Relaxed structures from a DFT study of F2 adsorbed on bare monoclinic HfO2(-111)

They can include metastable forms and reference structures, such as a clean host or a free molecule. Learned potentials proposed many of the starting structures, and made any amorphous part.

A slab (F2Hf36O72), relaxed in r2SCAN+rVV10 with the first 36 atoms held:
110
Lattice="11.8704 0 0 -4.9449 11.0328 0 0 0 26" pbc="T T F"
O 7.925 3.174 5
O 2.319 6.852 5
O -3.286 10.529 5
O 10.59 0.415 5.448
O 4.985 4.093 5.448
O -0.62 7.771 5.448
O 4.385 0.5 5.553
O -1.22 4.177 5.553
O 5.045 7.855 5.553
O 8.164 0.628 5.949
Hf 9.442 2.306 5.904
O 2.559 4.306 5.949
Hf 3.837 5.984 5.904
O -3.046 7.983 5.949
Hf -1.768 9.662 5.904
O 1.771 1.988 6.135
O 8.036 5.665 6.135
O 2.431 9.343 6.135
Hf 3.791 2.556 6.16
Hf -1.815 6.234 6.16
Hf 4.451 9.911 6.16
Hf 6.25 0.095 6.445
Hf 0.579 0.316 6.425
Hf 0.645 3.773 6.445
Hf 6.844 3.994 6.425
Hf 6.91 7.45 6.445
Hf 1.239 7.671 6.425
O 5.826 2.099 6.943
O 0.221 5.776 6.943
O 6.486 9.454 6.943
O -0.571 2.208 7.154
O 5.695 5.886 7.154
O 0.089 9.564 7.154
O 8.513 3.061 7.492
O 2.908 6.738 7.492
O -2.697 10.416 7.492
O 3.734 2.908 8.13
O -1.877 6.584 8.131
O 4.402 10.246 8.128
O 6.64 0.182 8.489
O 1.035 3.852 8.503
O 7.308 7.532 8.503
O 0.238 0.265 8.731
O 6.503 3.954 8.734
O 0.886 7.626 8.732
Hf 5.481 2.03 9.024
Hf 6.158 9.363 9.036
Hf -0.128 5.717 9.086
O 4.207 0.437 9.166
O -1.396 4.099 9.178
O 4.87 7.795 9.184
Hf -0.286 2.247 9.262
Hf 5.976 5.946 9.299
Hf 0.374 9.601 9.276
Hf 8.537 3.537 9.488
Hf 2.918 7.201 9.494
Hf -2.67 10.892 9.486
O 9.637 1.671 9.553
O 4.045 5.349 9.552
O -1.561 9.037 9.602
Hf 8.377 0.081 9.729
Hf 2.758 3.792 9.765
Hf -2.788 7.407 9.795
O 2.425 9.198 10.046
O 1.77 1.85 10.051
O 8.014 5.518 10.093
O 7.214 1.916 10.274
O 1.632 5.603 10.295
O -3.985 9.264 10.296
O 4.522 2.877 10.64
O 5.205 10.26 10.644
O -1.136 6.503 10.654
O -0.27 2.694 11.264
O 5.989 6.441 11.299
O 0.424 10.161 11.252
O 8.826 3.539 11.578
O 3.249 7.256 11.565
O -2.424 10.965 11.591
O 8.046 0.012 11.821
O 2.415 3.691 11.871
O -3.166 7.372 11.937
Hf 1.452 1.783 12.276
Hf 7.644 1.987 12.323
Hf 7.682 5.457 12.304
Hf 2.092 9.105 12.285
Hf -3.61 9.368 12.336
O 0.794 7.53 12.372
Hf 2.045 5.736 12.458
Hf 4.514 3.181 12.601
Hf 5.133 10.605 12.612
O 0.226 0.143 12.734
O 6.531 3.777 12.708
Hf -1.214 3.503 12.824
O 0.139 5.12 12.823
Hf -0.569 10.822 12.836
O 5.768 1.438 12.895
Hf -1.145 6.942 12.886
Hf 4.946 7.15 12.912
O 6.375 8.817 12.882
O 4.101 5.133 12.986
O 9.514 1.605 13.204
O -1.744 9.089 13.199
O 3.287 1.65 13.293
O 9.493 5.255 13.268
O 3.949 9.097 13.254
O 0.976 9.93 13.746
O 0.337 2.623 13.755
O 6.553 6.296 13.787
F 2.808 6.872 14.026
F -0.799 6.997 14.761

A slab (F2Hf36O72), relaxed in r2SCAN+rVV10 with the first 36 atoms held:
110
Lattice="11.8704 0 0 -4.9449 11.0328 0 0 0 26" pbc="T T F"
O 7.925 3.174 5
O 2.319 6.852 5
O -3.286 10.529 5
O 10.59 0.415 5.448
O 4.985 4.093 5.448
O -0.62 7.771 5.448
O 4.385 0.5 5.553
O -1.22 4.177 5.553
O 5.045 7.855 5.553
O 8.164 0.628 5.949
Hf 9.442 2.306 5.904
O 2.559 4.306 5.949
Hf 3.837 5.984 5.904
O -3.046 7.983 5.949
Hf -1.768 9.662 5.904
O 1.771 1.988 6.135
O 8.036 5.665 6.135
O 2.431 9.343 6.135
Hf 3.791 2.556 6.16
Hf -1.815 6.234 6.16
Hf 4.451 9.911 6.16
Hf 6.25 0.095 6.445
Hf 0.579 0.316 6.425
Hf 0.645 3.773 6.445
Hf 6.844 3.994 6.425
Hf 6.91 7.45 6.445
Hf 1.239 7.671 6.425
O 5.826 2.099 6.943
O 0.221 5.776 6.943
O 6.486 9.454 6.943
O -0.571 2.208 7.154
O 5.695 5.886 7.154
O 0.089 9.564 7.154
O 8.513 3.061 7.492
O 2.908 6.738 7.492
O -2.697 10.416 7.492
O 3.734 2.886 8.133
O -1.871 6.582 8.136
O 4.397 10.265 8.121
O 6.635 0.186 8.494
O 1.034 3.848 8.503
O 7.299 7.522 8.492
O 0.228 0.276 8.73
O 6.492 3.943 8.729
O 0.892 7.621 8.737
Hf 5.479 2.014 9.034
Hf -0.127 5.712 9.03
Hf 6.166 9.376 9.04
O 4.211 0.425 9.211
O -1.392 4.11 9.194
O 4.879 7.785 9.192
Hf -0.295 2.244 9.28
Hf 5.987 5.924 9.27
Hf 0.383 9.602 9.279
Hf 8.528 3.553 9.48
Hf 2.94 7.219 9.497
Hf -2.683 10.836 9.497
O 9.644 1.688 9.591
O 4.038 5.346 9.562
O -1.545 9.02 9.58
Hf 8.375 0.081 9.73
Hf 2.778 3.772 9.731
Hf -2.856 7.46 9.78
O 2.438 9.197 10.041
O 1.778 1.81 10.062
O 8.029 5.528 10.051
O -3.979 9.274 10.245
O 7.219 1.93 10.28
O 1.62 5.593 10.278
O 4.523 2.89 10.646
O -1.09 6.556 10.649
O 5.146 10.24 10.606
O -0.224 2.764 11.307
O 5.99 6.38 11.276
O 0.456 10.12 11.278
O 8.839 3.585 11.593
O 3.239 7.236 11.611
O -2.381 10.91 11.652
O 8.065 0.025 11.844
O 2.427 3.655 11.821
O -3.183 7.386 11.877
Hf 1.523 1.696 12.191
Hf 7.602 2.012 12.329
Hf 7.655 5.51 12.35
Hf 2.018 5.657 12.331
Hf 2.099 9.127 12.341
O 0.159 0.218 12.441
Hf -3.573 9.384 12.546
Hf 4.48 3.228 12.617
O 6.5 3.808 12.617
Hf -1.102 6.901 12.61
O 0.92 7.431 12.628
Hf 5.142 10.58 12.569
O 6.308 8.845 12.675
Hf -1.313 3.515 12.787
O 5.722 1.489 12.876
O 0.127 5.067 12.88
Hf 5.067 7.188 12.853
Hf -0.486 10.791 12.891
O -1.502 8.882 13.067
O 9.5 1.696 13.231
O 3.873 5.255 13.213
O 3.281 1.676 13.292
O -2.332 5.34 13.298
O 3.932 9.04 13.326
O 6.59 6.33 13.769
O 1.052 9.953 13.776
O 0.416 2.68 13.88
F -3.557 9.852 14.419
F 0.197 1.614 14.826

A slab (F2Hf36O72), relaxed in r2SCAN+rVV10 with the first 36 atoms held:
110
Lattice="11.8704 0 0 -4.9449 11.0328 0 0 0 26" pbc="T T F"
O 7.925 3.174 5
O 2.319 6.852 5
O -3.286 10.529 5
O 10.59 0.415 5.448
O 4.985 4.093 5.448
O -0.62 7.771 5.448
O 4.385 0.5 5.553
O -1.22 4.177 5.553
O 5.045 7.855 5.553
O 8.164 0.628 5.949
Hf 9.442 2.306 5.904
O 2.559 4.306 5.949
Hf 3.837 5.984 5.904
O -3.046 7.983 5.949
Hf -1.768 9.662 5.904
O 1.771 1.988 6.135
O 8.036 5.665 6.135
O 2.431 9.343 6.135
Hf 3.791 2.556 6.16
Hf -1.815 6.234 6.16
Hf 4.451 9.911 6.16
Hf 6.25 0.095 6.445
Hf 0.579 0.316 6.425
Hf 0.645 3.773 6.445
Hf 6.844 3.994 6.425
Hf 6.91 7.45 6.445
Hf 1.239 7.671 6.425
O 5.826 2.099 6.943
O 0.221 5.776 6.943
O 6.486 9.454 6.943
O -0.571 2.208 7.154
O 5.695 5.886 7.154
O 0.089 9.564 7.154
O 8.513 3.061 7.492
O 2.908 6.738 7.492
O -2.697 10.416 7.492
O 3.745 2.912 8.133
O -1.877 6.605 8.125
O 4.402 10.272 8.119
O 6.64 0.188 8.503
O 1.033 3.85 8.487
O 7.312 7.521 8.499
O 0.226 0.283 8.731
O 6.519 3.962 8.741
O 0.889 7.641 8.73
Hf 5.486 2.034 9.034
Hf -0.112 5.713 9.017
Hf 6.167 9.372 9.031
O -1.399 4.099 9.132
O 4.879 7.788 9.149
O 4.222 0.441 9.191
Hf -0.282 2.254 9.266
Hf 5.985 5.941 9.277
Hf 0.358 9.615 9.348
Hf 8.549 3.557 9.503
Hf 2.924 7.222 9.482
Hf -2.684 10.89 9.485
O 9.653 1.689 9.633
O 4.064 5.363 9.586
O -1.556 9.014 9.582
Hf 8.379 0.092 9.705
Hf 2.761 3.794 9.73
Hf -2.844 7.461 9.778
O 1.777 1.86 10.058
O 8.03 5.534 10.126
O 2.419 9.22 10.083
O 1.65 5.595 10.221
O 7.207 1.922 10.308
O -3.991 9.286 10.26
O -1.212 6.404 10.589
O 5.14 10.189 10.607
O 4.551 2.938 10.655
O -0.195 2.873 11.258
O 6.067 6.47 11.302
O 0.366 10.114 11.383
O 3.357 7.295 11.545
O -2.274 10.909 11.525
O 8.818 3.551 11.636
O 8.059 0.006 11.8
O 2.424 3.784 11.839
O 0.828 7.505 11.845
O -3.007 7.545 11.986
Hf 2.1 9.068 12.239
O 0.156 0.252 12.288
Hf 1.455 1.846 12.296
Hf 7.699 1.948 12.352
Hf 7.697 5.455 12.369
Hf 2.039 5.836 12.364
Hf -1.023 6.83 12.518
Hf -3.666 9.531 12.457
Hf 4.421 3.462 12.572
Hf 5.117 10.62 12.552
O 6.462 3.599 12.743
Hf -1.149 3.498 12.862
O 0.17 5.217 12.919
Hf 5.089 7.229 12.884
O 6.351 8.935 12.96
Hf -0.784 10.823 12.992
O 9.54 1.622 13.198
O 3.48 1.795 13.179
O 3.969 5.343 13.165
O 3.94 9.1 13.245
O -2.306 5.319 13.272
O 6.068 0.888 13.391
F -0.716 8.58 13.522
O 0.383 2.604 13.742
O 6.609 6.263 13.763
O 1.218 10.484 13.781
F 2.179 7.277 13.87
O -2.505 10.209 13.877
